Relaxed surfaces of LuScSr3O6 (C2)

Miller indices refer to the conventional cell with roughly a = 5.9 Å, b = 10.2 Å, c = 5.9 Å, beta = 109.6°. A slab's termination, or an adsorbate's site, needn't be the most stable one. Unless it was free, the lattice is the bulk crystal's, which may come from another functional.

A (10-1) slab (5 Lu, 30 O, 5 Sc and 15 Sr atoms), relaxed in r2SCAN:
55
Lattice="6.8778 0 0 0 10.2979 0 0 0 25.5405" pbc="T T F"
Sr 3.342 8.685 7.448
Sr 3.878 5.053 7.649
O 5.443 10.269 7.604
O 1.449 7.407 7.825
O 1.727 3.077 7.922
O 1.446 0.008 7.979
Sr 3.517 1.56 8.006
Lu 0.013 1.752 8.113
O 5.079 7.238 8.115
Sc 6.724 8.638 8.142
O 5.197 3.169 8.223
O 3.692 5.117 9.964
Sr 1.621 6.696 10.107
O 6.821 1.96 10.225
O 6.787 8.403 10.164
Sr 1.723 3.608 10.313
Lu 5.031 6.898 10.341
Sr 1.902 10.202 10.325
Sc 5.131 3.437 10.373
O 6.49 5.106 10.446
O 3.455 1.975 10.507
O 3.339 8.274 10.625
O 5.092 3.219 12.518
O 5.056 7.108 12.6
O 1.947 10.261 12.64
Sr 6.807 1.561 12.77
Lu 3.368 1.726 12.77
Sr 6.807 5.178 12.77
Sc 3.368 8.444 12.77
Sr 6.807 8.729 12.77
O 1.68 7.108 12.94
O 4.79 10.261 12.901
O 1.645 3.219 13.022
O 3.397 8.274 14.916
O 3.282 1.975 15.033
O 0.246 5.106 15.094
Sc 1.605 3.437 15.167
Sr 5.013 3.608 15.227
Lu 1.705 6.898 15.2
Sr 4.835 10.202 15.216
O 6.793 1.96 15.316
Sr 5.115 6.696 15.433
O 6.828 8.403 15.376
O 3.044 5.117 15.576
O 1.539 3.169 17.317
Lu 6.723 1.752 17.428
O 1.657 7.238 17.426
Sc 0.012 8.638 17.399
Sr 3.219 1.56 17.534
O 5.29 0.008 17.562
O 5.009 3.077 17.618
O 5.288 7.407 17.715
Sr 2.859 5.053 17.891
O 1.293 10.269 17.937
Sr 3.395 8.685 18.092

A (131) slab (5 Lu, 30 O, 5 Sc and 15 Sr atoms), relaxed in r2SCAN with the first 11 atoms held:
55
Lattice="7.6569 0 0 -2.973 9.2267 0 0 0 25.5798" pbc="T T F"
O 1.319 0.41 12.559
O 5.567 1.95 12.627
O 4.195 6.13 12.65
Sr 1.895 5.598 12.703
Lu 3.496 1.021 12.823
Sr 0.414 2.548 12.788
Sc 5.027 4.087 12.792
Sr 3.658 8.738 12.916
O 2.988 3.242 12.987
O -0.513 4.678 12.993
O 1.375 8.138 13.021
O 2.476 3.596 7.634
Sr 3.799 0.765 7.688
Sr -1.369 7.3 7.753
O 6.014 1.993 7.853
Sr 4.895 4.073 7.876
O 1.065 7.554 7.907
Lu 0.547 2.554 8.125
O -0.117 4.761 8.084
Sc 1.964 5.641 8.145
O 1.458 0.52 8.227
O 4.025 6.219 8.207
O -1.311 7.342 10.127
O 0.379 2.324 10.235
O 2.085 5.751 10.176
Sr 5.649 1.773 10.266
Sc 1.223 0.271 10.353
Lu 4.305 6.437 10.404
Sr 1.189 7.931 10.385
O 3.306 0.842 10.526
Sr -0.306 4.95 10.451
O 5.114 4.308 10.596
O 3.797 8.636 10.554
O 5.167 4.235 15.009
O 3.404 0.734 15.089
O 1.766 5.794 15.062
Sr 1.157 0.107 15.156
Lu -0.353 4.851 15.219
Sc 1.228 7.902 15.234
Sr 2.888 3.313 15.344
Sr 4.257 6.352 15.294
O 0.516 2.725 15.382
O 3.41 8.563 15.412
O -0.754 7.067 15.503
O 1.429 8.097 17.346
Sc 0.346 2.562 17.404
O -0.531 4.505 17.422
O 0.923 0.475 17.519
Lu 3.56 8.729 17.525
Sr 3.466 0.993 17.72
O 2.385 3.081 17.714
O 4.55 6.718 17.741
Sr 4.854 4.109 17.937
Sr -0.69 6.915 17.879
O 5.965 1.7 17.956

A (110) slab (3 Lu, 18 O, 3 Sc and 9 Sr atoms), relaxed in r2SCAN with the first 11 atoms held:
33
Lattice="5.9019 0 0 -0.9884 5.8725 0 0 0 29.4913" pbc="T T F"
O 4.734 0.66 12.652
Sr -0.014 2.694 12.983
O 1.056 4.939 13.72
Sc 2.937 1.079 13.868
O 3.779 3.033 14.487
Sr 4.899 5.451 14.691
O 1.14 1.879 14.875
Lu 1.948 3.903 15.54
O 3.83 0.122 15.645
Sr 4.899 2.283 16.428
O 0.118 4.324 16.839
O -0.533 4.03 7.941
Sr 1.623 0.118 7.95
O 2.982 2.27 8.866
Sc 3.849 4.137 9.18
Sr 0.818 2.813 9.5
O 5.69 0.45 9.561
O 1.989 5.133 9.72
Lu 3.836 1.21 10.597
O 4.772 3.316 10.79
Sr -0.045 5.501 11.485
O 2.09 1.614 11.928
O 2.767 3.363 17.588
Sr 3.94 5.354 17.937
O 0.108 1.73 18.579
Sc 1.052 3.787 18.824
O 1.944 5.677 19.591
Sr 4.036 2.223 19.829
O -0.744 4.53 19.833
Lu 1.036 0.839 20.238
O 1.882 2.839 20.49
Sr 3.22 4.851 21.438
O 5.267 0.987 21.482
